Relaxed surfaces of Ni2GeO4 (Imma)

Miller indices refer to the conventional cell with roughly a = 5.8 Å, b = 11.7 Å, c = 8.4 Å. A slab's termination, or an adsorbate's site, needn't be the most stable one. Unless it was free, the lattice is the bulk crystal's, which may come from another functional.

A (141) slab (20 Ge, 40 Ni and 80 O atoms), relaxed in r2SCAN+U:
140
Lattice="10.1588 0 0 -1.5649 11.1948 0 0 0 27.7067" pbc="T T F"
O 3.344 11.034 7.048
Ni -0.615 9.275 7.913
O 9.471 4.78 8.238
O 5.094 7.62 8.218
O 0.819 10.42 8.21
O 3.115 2.171 8.258
O 4.234 4.876 8.252
O 6.047 10.58 8.295
O 0.293 7.712 8.393
Ge 4.334 11.079 8.365
Ni 4.737 3.109 8.755
Ni 6.489 8.689 8.833
Ge 2.439 0.8 8.945
Ge 7.945 5.217 8.907
Ni 0.981 5.941 8.924
Ni 1.933 8.831 8.925
Ni 9.179 0.147 9.031
Ni 0.205 3.148 8.985
Ge 4.338 6.356 9.098
O 0.681 1.271 9.316
O 6.836 3.981 9.333
O 8.291 9.504 9.336
O 5.887 1.412 9.379
O 7.714 6.841 9.414
O 2.635 6.964 9.465
O 1.649 4.2 9.609
O 3.592 9.822 9.581
Ni -0.767 7.886 10.125
Ni 7.519 2.251 10.198
O 3.159 0.481 10.629
O 4.25 3.317 10.723
O 9.296 3.32 10.694
O 5.158 6.111 10.746
O 8.606 0.647 10.838
O 0.049 6.112 10.785
O 0.921 8.912 10.751
O 6.028 8.932 10.799
Ge 2.637 3.94 11.002
Ge 4.354 9.433 11.119
Ni 4.933 1.452 11.244
Ni 6.799 7.123 11.328
Ni 1.821 7.16 11.337
Ni 0.126 1.609 11.393
Ni 5.908 4.309 11.36
Ni 7.696 9.933 11.376
Ge 9.33 4.841 11.63
Ge 0.909 10.408 11.681
O 6.596 2.448 11.93
O 7.671 5.341 11.925
O 1.826 2.652 12.016
O 2.598 5.389 12.002
O 8.525 8.136 11.976
O 3.481 8.169 11.993
O -0.759 10.943 11.972
O 4.344 10.966 12.007
Ni 7.597 0.786 12.62
Ni 4.313 6.353 12.622
O 4.236 1.762 13.216
O 9.333 1.774 13.246
O -0.08 4.49 13.214
O 0.937 7.387 13.205
O 6.032 7.387 13.216
O 1.805 10.204 13.188
O 5.292 4.669 13.281
O 6.898 10.179 13.269
Ge -0.697 7.972 13.461
Ge 2.605 2.285 13.608
Ni 5.931 2.81 13.825
Ni 1.654 5.537 13.827
Ni 5.079 0 13.854
Ni 10.158 0 13.854
Ni 6.938 5.656 13.883
Ni 2.66 8.387 13.879
Ge 5.987 8.91 14.098
Ge 9.289 3.223 14.244
O 1.693 1.016 14.437
O 3.299 6.527 14.425
O 6.786 0.99 14.518
O 2.559 3.807 14.491
O 7.656 3.808 14.502
O 8.672 6.704 14.49
O -0.74 9.42 14.46
O 4.355 9.432 14.49
Ni 4.279 4.845 15.083
Ni 0.995 10.412 15.084
O 4.247 0.228 15.697
O 9.351 0.252 15.735
O 5.11 3.027 15.712
O 0.065 3.06 15.73
O 5.995 5.807 15.707
O 6.766 8.543 15.689
O 0.922 5.852 15.784
O 2 8.75 15.779
Ge 7.683 0.788 16.024
Ge -0.739 6.351 16.074
Ni 0.897 1.265 16.329
Ni 2.686 6.889 16.344
Ni 8.465 9.583 16.311
Ni 6.77 4.033 16.371
Ni 1.793 4.068 16.38
Ni 3.661 9.742 16.464
Ge 4.235 1.762 16.583
Ge 5.958 7.257 16.707
O 2.563 2.263 16.907
O 8.543 5.083 16.923
O -0.019 10.549 16.866
O 7.668 2.283 16.956
O 3.433 5.085 16.962
O -0.704 7.874 17.009
O 4.345 7.878 16.987
O 5.435 10.714 17.078
Ni 1.061 8.942 17.502
Ni 9.355 3.307 17.579
O 4.998 1.371 18.119
O 6.946 7 18.102
O 5.961 4.235 18.241
O 0.878 4.348 18.298
O 2.699 9.778 18.327
O 0.307 1.689 18.364
O 1.758 7.215 18.372
O 7.913 9.92 18.388
Ge 4.258 4.842 18.607
Ni 8.393 8.051 18.719
Ni -0.6 11.041 18.674
Ni 6.65 2.36 18.784
Ni 7.615 5.259 18.785
Ge 0.651 5.976 18.798
Ge 6.152 10.399 18.762
Ni 2.11 2.508 18.882
Ni 3.855 8.088 18.954
Ge 4.254 0.114 19.336
O 8.293 3.479 19.312
O 2.539 0.612 19.404
O 7.788 0.782 19.489
O 3.507 3.575 19.488
O 4.363 6.321 19.455
O -0.876 6.417 19.464
O 5.474 9.03 19.451
Ni 9.224 1.93 19.797
O 5.255 0.176 20.643

A (110) slab (8 Ge, 16 Ni and 32 O atoms, net moment 2 μB), relaxed in r2SCAN+U with the first 21 atoms held:
56
Lattice="7.7636 0 0 -3.2907 7.0317 0 0 0 23.7561" pbc="T T F"
O 3.882 2.473 10.233
O -1.653 5.986 10.243
Ni 2.799 0.689 10.261
Ge 0.657 3.349 10.28
Ni 0.001 0 10.896
O 1.101 1.757 10.888
O 3.372 5.275 10.902
O 6.127 1.045 11.549
Ge 3.815 3.683 11.51
Ni 1.671 6.345 11.529
O 0.592 4.557 11.559
O 3.225 0.168 12.197
O 5.489 3.727 12.197
Ni -1.15 5.492 12.198
O 2.791 3.167 12.846
O -2.735 6.675 12.836
Ni 1.712 1.38 12.864
Ge 6.158 2.193 12.884
O 0.025 2.465 13.492
Ni 1.15 4.206 13.5
O 2.274 5.949 13.506
O 0.303 2.453 6.677
Ni 0.887 4.266 7.119
O 1.896 5.895 7.111
O -0.627 5.42 7.613
O 4.78 1.567 7.691
Ni 0.544 6.991 7.731
Ge 0.581 1.276 7.835
O 2.266 1.082 8.259
Ni 3.462 2.822 8.31
O 4.446 4.544 8.296
Ni 2.789 5.638 8.848
O 7.258 0.425 8.872
O 1.707 3.804 8.922
Ge -1.714 4.86 8.869
Ni 5.576 1.504 9.512
O -0.978 3.294 9.504
O 1.24 6.8 9.639
O 4.984 1.747 14.113
O -0.519 5.212 14.104
Ni 0.597 7.013 14.095
Ge 3.9 6.264 14.159
O 2.283 1.208 14.828
Ni 3.413 2.93 14.913
O 4.568 4.789 14.999
O 7.211 0.471 15.422
Ni 0.56 2.135 15.385
O 1.601 3.881 15.495
Ge -1.456 4.659 15.51
Ni 5.595 1.383 15.983
O -1.142 3.006 16.037
O 1.387 6.755 16.006
Ni 2.97 0.535 16.557
O 4.04 2.156 16.647
O -0.795 5.646 16.802
Ge 1.333 5.066 16.92

A (001) slab (12 Ge, 24 Ni and 48 O atoms, net moment 2 μB), relaxed in r2SCAN+U with the first 30 atoms held:
84
Lattice="5.8094 0 0 0 11.7429 0 0 0 26.4803" pbc="T T F"
Ge 2.905 1.386 11.157
Ge 2.905 4.484 11.157
Ni 0 2.937 11.994
Ni 0 0.001 12.145
O 1.447 1.452 12.142
O 4.363 1.452 12.142
O 1.447 4.421 12.141
O 4.363 4.421 12.141
Ni 0 5.873 12.145
O 1.447 7.324 12.148
O 4.363 7.324 12.148
O 1.447 10.292 12.149
O 4.363 10.292 12.149
Ni 0 8.809 12.296
Ge 2.905 7.257 13.133
Ge 2.905 10.356 13.133
O 0 2.936 14.018
O 2.905 8.807 14.069
Ni 1.452 1.504 14.228
Ni 4.357 1.504 14.228
Ni 1.452 4.364 14.228
Ni 4.357 4.364 14.228
O 0 5.887 14.218
O 2.905 5.887 14.239
O 0 11.727 14.219
O 2.905 11.727 14.238
O 2.905 2.936 14.439
O 0 8.807 14.388
Ge 0 7.257 15.324
Ge 0 10.356 15.323
O 1.524 1.42 7.996
O 4.286 1.42 7.996
O 1.523 4.45 7.997
O 4.286 4.45 7.997
Ni 2.905 5.872 8.048
O 1.389 7.53 8.01
O 4.42 7.53 8.01
Ni 2.905 8.805 8.011
O 1.391 10.083 8.01
O 4.419 10.083 8.01
Ni 2.905 11.739 8.047
Ge 0 8.808 8.132
Ni 2.905 2.934 8.194
Ge 0 1.362 8.877
Ge 0 4.507 8.878
O 0 2.935 9.826
O 0 8.806 10.048
O 2.905 8.809 10.027
O 0 0.009 10.056
O 2.905 0.002 10.068
O 0 5.862 10.057
O 2.905 5.87 10.067
Ni 1.485 7.314 10.088
Ni 4.325 7.314 10.088
Ni 1.485 10.299 10.091
Ni 4.325 10.299 10.091
O 2.905 2.936 10.233
Ni 2.905 8.81 16.154
O 1.463 1.458 16.323
O 4.347 1.458 16.323
O 1.454 4.445 16.28
O 4.356 4.445 16.28
Ni 2.905 5.874 16.336
O 1.464 7.347 16.289
O 4.346 7.347 16.289
O 1.47 10.258 16.264
O 4.34 10.258 16.264
Ni 2.905 0.02 16.383
Ni 2.905 2.978 16.477
Ge 0 4.446 17.325
Ge 0 1.402 17.36
O 0 2.937 18.236
O 2.905 8.841 18.229
Ni 1.373 7.386 18.321
Ni 4.436 7.386 18.321
Ni 1.427 10.242 18.309
Ni 4.382 10.242 18.309
O 2.905 11.436 18.31
O 0 11.663 18.329
O 2.905 3.236 18.361
O 0 5.86 18.378
O 2.905 6.088 18.384
O 0 8.857 18.612
Ge 2.905 4.559 19.447

A (130) slab (16 Ge, 32 Ni and 64 O atoms, net moment 0.3 μB), relaxed in r2SCAN+U with the first 38 atoms held:
112
Lattice="8.3338 0 0 -4.1669 10.5076 0 0 0 26.9711" pbc="T T F"
O -2.093 5.699 11.457
O 2.094 5.681 11.483
Ni 4.167 5.689 11.471
Ni 6.25 3.645 11.905
O 0.003 3.669 11.859
O 4.164 3.679 11.866
Ge -3.178 8.874 11.943
Ni 0.151 1.64 12.282
O 2.243 1.641 12.281
O 6.461 1.641 12.281
Ge 0.988 4.916 12.619
O -0.004 10.109 12.698
Ni 2.083 10.145 12.654
O 4.171 10.118 12.704
O -2.074 8.108 13.08
Ni 0 8.098 13.094
O 2.073 8.09 13.106
Ni -2.083 6.054 13.528
O 0.003 6.087 13.489
O 4.164 6.078 13.482
Ge 3.178 0.775 13.566
O 1.924 4.05 13.904
Ni 4.016 4.048 13.906
O 6.04 4.049 13.904
Ge 3.179 7.324 14.242
O 0.004 2.01 14.321
O 4.163 2.02 14.328
Ni 6.25 2.047 14.277
Ni 0 -0.001 14.717
O 2.074 0.009 14.703
O 2.094 10.499 14.729
O 0.003 8.487 15.105
O 4.164 8.496 15.112
Ge 0.988 3.184 15.189
Ni -2.083 8.463 15.151
O -1.873 6.458 15.527
Ni 0.151 6.457 15.529
O 2.243 6.459 15.527
Ge 6.937 2.147 6.943
O -0.031 6.89 6.934
O 6.259 4.198 7.296
Ni 1.81 6.706 7.288
Ni -0.195 4.846 7.516
O 1.824 4.861 7.496
Ge -0.966 8.192 7.682
O 4.006 2.838 7.929
O 0.055 2.852 7.857
Ni 2.047 2.871 7.914
O 2.117 0.846 8.232
O 6.161 0.948 8.208
Ni 4.125 0.906 8.294
O 0.132 9.36 8.486
Ge 5.14 3.98 8.635
O 4.195 9.357 8.565
Ni 2.207 9.447 8.696
O 2.393 7.389 8.945
O -1.906 7.288 9.006
Ni 4.392 7.424 9.095
Ge 0.981 0.109 9.326
O 4.237 5.355 9.35
O 0.023 5.288 9.49
Ni 2.129 5.271 9.465
Ni -0.038 3.252 9.855
O 2.053 3.273 9.919
O 6.212 3.269 9.895
O -0.006 1.251 10.246
O 4.156 1.223 10.279
Ni 6.241 1.246 10.279
Ge -0.994 6.455 10.324
O -2.252 9.71 10.632
Ni -0.162 9.727 10.649
O 1.866 9.717 10.649
Ge 3.188 2.493 11.015
Ni 2.077 7.735 11.047
O 0.005 7.71 11.058
O 4.153 7.695 11.077
O 0.015 4.445 15.932
Ni 6.272 4.446 15.9
Ge 1.016 9.715 15.88
O 4.181 4.405 15.959
O 2.127 2.395 16.283
Ni 4.209 2.401 16.339
O 6.254 2.432 16.333
Ni 2.064 0.359 16.741
O 4.164 0.407 16.687
O -0.028 0.391 16.75
Ge 3.129 5.561 16.802
O -2.293 8.871 17.077
O 1.925 8.861 17.15
Ni 4.015 8.885 17.183
O 4.171 6.785 17.516
Ni -2.056 6.887 17.541
Ge 7.28 1.611 17.597
O 0.038 6.773 17.668
Ni 0.083 4.742 17.935
O 2.081 4.705 17.892
O 6.316 4.812 18.006
Ni 2.046 2.682 18.295
O 0.074 2.786 18.308
O 4.142 2.804 18.481
Ge 1.029 8.017 18.528
O 2.405 0.675 18.711
Ni 4.356 0.675 18.667
O 6.23 0.902 18.778
Ge 4.922 4.313 18.925
O 4.373 9.112 19.136
Ni -2.072 9.248 19.057
O -0.098 9.256 19.124
O -2.331 7.447 19.438
Ni 4.141 7.3 19.483
O 2.227 7.391 19.579
O 4.223 5.382 20.016

A (110) slab (16 Ge, 32 Ni and 64 O atoms, net moment 0.4 μB), relaxed in r2SCAN+U:
112
Lattice="8.3338 0 0 0 13.1013 0 0 0 24.395" pbc="T T F"
O 6.398 7.688 6.689
O 1.818 8.208 7.122
Ni 8.242 8.155 7.137
O 4.261 3.495 7.546
Ge 1.027 0.026 7.56
O 0.048 10.061 7.638
O 3.861 10.005 7.747
O 8.066 3.333 7.797
Ni 6.116 3.395 7.784
Ni 1.999 9.927 7.779
Ge 5.571 6.814 7.856
O 2.039 5.254 8.302
O 6.345 5.315 8.289
O 2.088 11.816 8.338
O 6.171 11.805 8.336
Ni 0.084 5.17 8.37
Ni 4.15 11.791 8.39
Ge 3.201 4.042 8.782
Ni 2.091 7.255 8.832
O 4.252 0.595 8.948
O 8.324 0.594 8.946
O 8.313 7.195 8.937
O 4.237 7.254 8.855
Ge 7.315 10.627 8.913
Ni 6.249 0.581 9.047
Ni 0.116 2.602 9.539
O 2.251 2.591 9.452
Ni 4.239 9.24 9.54
O 6.41 9.152 9.516
O 6.463 2.558 9.606
O 2.218 9.166 9.666
Ge 3.209 1.239 10.201
O 4.158 4.618 10.202
Ni 6.234 4.555 10.277
O 8.3 4.591 10.283
Ge 7.365 7.825 10.303
Ni 2.051 11.125 10.299
O 8.29 11.15 10.294
O 4.136 11.158 10.316
Ni 4.152 6.55 10.85
O 2.088 0.036 10.872
O 2.084 6.555 10.878
O 6.237 6.581 10.855
Ni 0.015 13.088 10.904
O 6.264 13.072 10.966
O 0.01 1.944 11.476
O 4.166 1.943 11.519
Ge 0.99 5.332 11.516
O 4.179 8.479 11.528
Ni 6.245 1.965 11.562
Ni 2.078 8.54 11.553
O 8.319 8.504 11.597
Ge 5.139 11.857 11.577
Ni 4.003 3.907 12.141
O 1.925 3.931 12.167
O 6.029 3.912 12.167
O 1.857 10.478 12.219
O 6.088 10.465 12.226
Ni 8.166 10.483 12.253
Ge 0.981 2.541 12.821
O 4.156 5.886 12.793
Ni 6.245 5.857 12.836
Ni 2.08 12.421 12.846
O 0.01 5.912 12.864
Ge 5.157 9.064 12.879
O 4.169 12.451 12.911
O 8.328 12.453 12.87
O 2.098 1.324 13.429
Ni 4.183 1.294 13.496
O 6.258 1.253 13.524
O 2.071 7.809 13.531
O 6.252 7.835 13.509
Ni 8.32 7.842 13.541
O 4.126 3.239 14.097
O 8.302 3.237 14.071
Ni 6.217 3.27 14.092
Ge 3.2 6.572 14.085
O 4.133 9.79 14.117
Ni 2.064 9.852 14.11
Ge 7.384 0.048 14.199
O 8.321 9.766 14.184
O 6.392 5.225 14.722
Ni 0.081 5.158 14.849
O 2.238 11.84 14.799
O 2.25 5.243 14.874
Ni 4.286 11.777 14.91
O 6.451 11.802 14.967
Ni 2.071 0.703 15.349
O 0.078 0.712 15.455
O 4.158 0.696 15.461
Ge 3.152 3.766 15.477
O 0.074 7.146 15.541
O 4.158 7.197 15.451
Ni 6.264 7.135 15.557
Ge 7.379 10.34 15.614
Ni 8.311 2.613 16.003
Ni 4.246 9.193 16.021
O 2.003 2.594 16.052
O 6.253 2.585 16.054
O 2.215 9.065 16.081
O 6.192 9.134 16.078
Ge 1.406 7.59 16.542
O 8.022 4.395 16.646
Ni 6.171 4.465 16.612
Ni 1.989 10.999 16.597
O 4.224 4.337 16.748
O 3.918 10.965 16.667
Ge 5.194 1.27 16.839
O 0.133 10.792 16.865
Ni 4.081 6.242 17.256
O 5.994 6.174 17.265
O 2.235 6.707 17.701

A (103) slab (20 Ge, 40 Ni and 80 O atoms), relaxed in r2SCAN+U with the first 47 atoms held:
140
Lattice="11.3036 0 0 5.204 10.0344 0 0 0 26.3301" pbc="T T F"
O 9.088 2.089 10.948
Ni 8.633 0.14 11.385
Ni 7.147 2.585 11.385
O 6.694 0.634 11.822
O 11.667 1.918 12.017
O 5.235 3.201 12.003
O 10.125 4.455 12.017
O 8.614 6.934 12.01
O 13.505 8.191 12.002
O 7.072 9.471 12.011
O 3.78 5.734 12.156
Ge 1.883 2.768 12.277
Ge 11.577 5.416 12.276
Ni 6.674 7.491 12.502
Ni 0.001 -0.001 12.638
Ni 4.908 1.224 12.638
Ni 8.254 5.016 12.638
Ni 11.598 8.814 12.638
Ni 9.835 2.541 12.774
Ge 4.93 4.62 12.999
Ge 14.624 7.268 13
O 12.727 4.301 13.12
O 9.436 0.562 13.266
O 3.003 1.844 13.273
O 7.894 3.099 13.265
O 6.384 5.578 13.259
O 11.273 6.834 13.274
O 4.842 8.115 13.259
O 9.814 9.401 13.454
Ni 9.359 7.453 13.891
Ni 7.873 9.897 13.891
O 7.419 7.946 14.328
O 0.756 0.478 14.509
O 5.646 1.733 14.523
O 4.136 4.212 14.516
O 9.026 5.469 14.508
O 13.898 6.748 14.517
O 12.392 9.231 14.524
O 10.605 3.012 14.662
Ge 8.708 0.046 14.783
Ge 7.099 2.693 14.782
Ni 13.499 4.768 15.008
Ni 3.776 2.294 15.144
Ni 7.119 6.091 15.144
Ni 12.03 7.311 15.144
Ni 5.634 8.536 15.144
Ni 10.561 9.853 15.28
O 5.886 3.496 6.994
O 9.214 7.312 6.988
O 14.069 8.626 6.986
Ge 3.87 0.856 7.118
O 7.548 1.147 7.103
O 7.662 9.85 7.104
O 12.088 2.293 7.167
O 10.658 4.643 7.164
Ni 10.394 2.871 7.646
Ni 0.667 0.429 7.706
Ni 4.224 4.081 7.721
Ni 8.935 5.389 7.671
Ni 13.88 6.882 7.705
Ge 10.574 8.062 7.657
Ni 7.448 7.987 7.841
Ge 8.618 0.011 7.926
Ge 7.03 2.617 7.927
O 10.405 9.753 8.009
O 10.094 0.99 8.238
O 8.582 3.48 8.234
O 11.947 7.2 8.221
O 3.644 2.242 8.257
O 13.759 4.939 8.263
O 7.127 6.067 8.258
O 5.593 8.55 8.27
Ni 1.75 2.841 8.803
Ni 11.626 5.204 8.792
O 1.463 0.884 9.549
O 6.337 2.156 9.519
O 11.173 3.344 9.458
O 4.874 4.663 9.522
O 9.733 5.958 9.495
O 14.637 7.191 9.526
O 13.078 9.639 9.513
Ge 6.412 5.517 9.746
O 8.3 8.472 9.652
Ge 4.798 8.168 9.766
Ni 5.977 0.211 9.984
Ni 4.474 2.72 10.137
Ni 9.372 3.942 10.141
Ni 10.862 1.478 10.156
Ni 3.028 5.268 10.237
Ni 12.759 7.731 10.162
Ge 9.412 7.339 10.525
Ge 7.807 10.004 10.504
O 5.909 7.022 10.628
O 2.611 3.297 10.744
O 12.383 5.812 10.741
O 10.873 8.303 10.717
O 4.129 0.807 10.753
O 7.495 4.571 10.767
O 15.745 9.557 10.784
Ge 11.752 1.889 15.497
Ge 10.134 4.544 15.504
O 8.214 1.569 15.655
O 11.66 5.387 15.75
O 15.045 9.148 15.734
O 3.422 0.389 15.799
O 1.904 2.854 15.751
O 6.776 4.08 15.795
O 5.341 6.683 15.823
O 10.165 7.879 15.795
Ni 4.875 4.812 16.451
Ni 14.738 7.17 16.451
O 2.913 5.204 16.861
O 10.971 1.468 17.018
O 9.386 4.039 17.019
O 12.82 7.738 17.044
O 4.519 2.788 17.066
O 7.889 6.546 17.06
O 6.384 9.025 17.066
O 6.083 0.277 17.259
Ge 9.439 7.395 17.354
Ge 7.854 10.003 17.358
Ge 5.911 1.964 17.633
Ni 2.584 3.341 17.616
Ni 7.496 4.635 17.62
Ni 12.407 5.812 17.612
Ni 6.069 7.143 17.648
Ni 15.78 9.556 17.574
Ni 9.073 2.063 17.722
O 5.803 5.379 18.128
O 4.378 7.71 18.119
Ge 12.594 9.139 18.144
O 8.802 0.117 18.175
O 8.944 8.879 18.193
O 2.276 1.396 18.305
O 7.226 2.745 18.342
O 10.518 6.394 18.302
O 12.275 4.04 18.463
Ni 11.76 2.141 18.757
Ni 10.354 4.438 18.751
O 10.046 2.671 19.323

A (051) slab (20 Ge, 40 Ni and 80 O atoms, net moment 2 μB), relaxed in r2SCAN+U with the first 52 atoms held:
140
Lattice="5.8094 0 0 2.9047 21.646 0 0 0 25.9246" pbc="T T F"
Ge 5.809 11.457 10.917
O 2.905 6.002 10.998
O 5.809 6.021 10.993
Ni 5.809 16.984 10.971
O 4.351 21.249 11.311
O 7.267 21.249 11.311
Ge 2.905 9.348 11.511
O 5.809 15.036 11.518
Ni 2.905 4.011 11.577
O 2.905 14.631 11.633
Ge 5.809 20.318 11.639
O 1.447 8.418 11.842
O 4.363 8.418 11.842
O 2.905 2.019 12.153
O 5.809 2 12.158
Ni 2.905 12.684 12.183
Ge 2.905 18.211 12.233
O 4.363 17.246 12.439
O 7.256 17.246 12.439
Ni 1.452 6.424 12.458
Ni 4.357 6.424 12.458
Ni 0 0 12.707
O 2.905 10.669 12.749
O 5.809 10.977 12.662
O 1.458 4.402 12.974
O 4.351 4.402 12.974
Ni 4.357 15.221 12.951
Ni 7.262 15.221 12.951
Ge 5.809 3.435 13.177
Ni 5.809 8.963 13.232
O 2.905 19.646 13.253
O 5.809 19.627 13.258
O 4.351 13.227 13.571
O 7.267 13.227 13.571
Ge 2.905 1.327 13.772
O 5.809 7.015 13.779
Ni 5.809 17.636 13.837
O 2.905 6.61 13.893
Ge 5.809 12.297 13.9
O 1.447 0.397 14.103
O 4.363 0.397 14.103
Ni 2.905 4.662 14.444
O 2.905 15.624 14.419
O 5.809 15.644 14.414
Ge 2.905 10.189 14.494
O 1.447 9.224 14.699
O 4.363 9.224 14.699
Ni 4.357 20.049 14.719
Ni 7.262 20.049 14.719
O 5.809 2.955 14.923
O 2.905 2.648 15.009
Ni 2.905 13.625 14.968
Ge 5.809 3.593 7.073
O 5.809 8.932 7.296
O 1.43 2.629 7.358
O 4.38 2.629 7.358
O 5.809 18.081 7.686
Ni 5.809 7.093 7.807
O 4.378 11.605 7.915
O 7.241 11.605 7.915
Ge 5.809 12.532 8
Ni 1.465 0.822 8.118
Ni 4.345 0.822 8.118
O 2.905 5.296 8.123
O 5.809 5.057 8.221
Ni 5.809 16.293 8.25
O 4.378 20.537 8.394
O 7.241 20.537 8.394
Ni 1.375 9.598 8.482
Ni 4.434 9.598 8.482
Ni 2.905 3.395 8.606
O 5.809 14.179 8.557
Ge 5.809 19.544 8.605
O 1.485 7.611 9.049
O 4.324 7.611 9.049
O 2.905 13.975 8.99
Ni 2.905 12.066 9.242
Ge 2.905 17.387 9.187
O 2.905 1.438 9.302
Ge 2.905 6.533 9.293
O 5.809 0.994 9.424
O 4.351 16.394 9.574
O 7.267 16.394 9.574
Ni 2.905 20.655 9.845
O 2.905 10.032 9.858
O 5.809 10.001 9.939
Ge 5.809 4.576 9.971
O 1.45 3.6 10.186
O 4.359 3.6 10.186
Ni 4.327 14.456 10.183
Ni 7.292 14.456 10.183
Ni 5.809 7.982 10.447
O 5.809 19.018 10.393
O 2.905 18.674 10.497
Ni 1.452 1.61 10.739
Ni 4.357 1.61 10.739
O 4.365 12.417 10.7
O 7.254 12.417 10.7
Ni 1.425 7.17 15.213
Ni 4.384 7.17 15.213
O 4.352 18.047 15.259
O 7.266 18.047 15.259
Ge 2.905 17.063 15.388
Ni 5.809 0.949 15.479
O 2.905 11.636 15.484
O 5.809 11.613 15.555
O 1.46 5.221 15.856
O 4.35 5.221 15.856
O 2.905 20.617 16.014
Ge 5.809 15.1 16.113
Ge 5.809 4.265 16.215
Ni 5.809 9.564 16.164
O 5.809 20.223 16.247
O 5.809 7.664 16.408
O 4.388 14.023 16.365
O 7.231 14.023 16.365
Ge 2.905 2.224 16.774
Ni 5.809 18.248 16.822
O 2.905 7.46 16.861
Ni 4.285 12.024 16.934
Ni 7.334 12.024 16.934
O 1.481 1.195 16.951
O 4.329 1.195 16.951
Ni 2.905 5.346 17.208
O 2.905 16.578 17.18
O 5.809 16.335 17.282
Ge 2.905 9.104 17.41
O 1.473 10.032 17.498
O 4.337 10.032 17.498
Ni 4.302 20.842 17.481
Ni 7.317 20.842 17.481
Ni 2.905 14.502 17.609
O 2.905 3.573 17.81
O 5.809 3.6 17.777
Ge 2.905 18.134 18.046
O 2.905 12.681 18.13
Ni 5.809 1.737 18.157
O 4.397 18.889 18.205
O 7.222 18.889 18.205
O 2.905 21.546 18.659
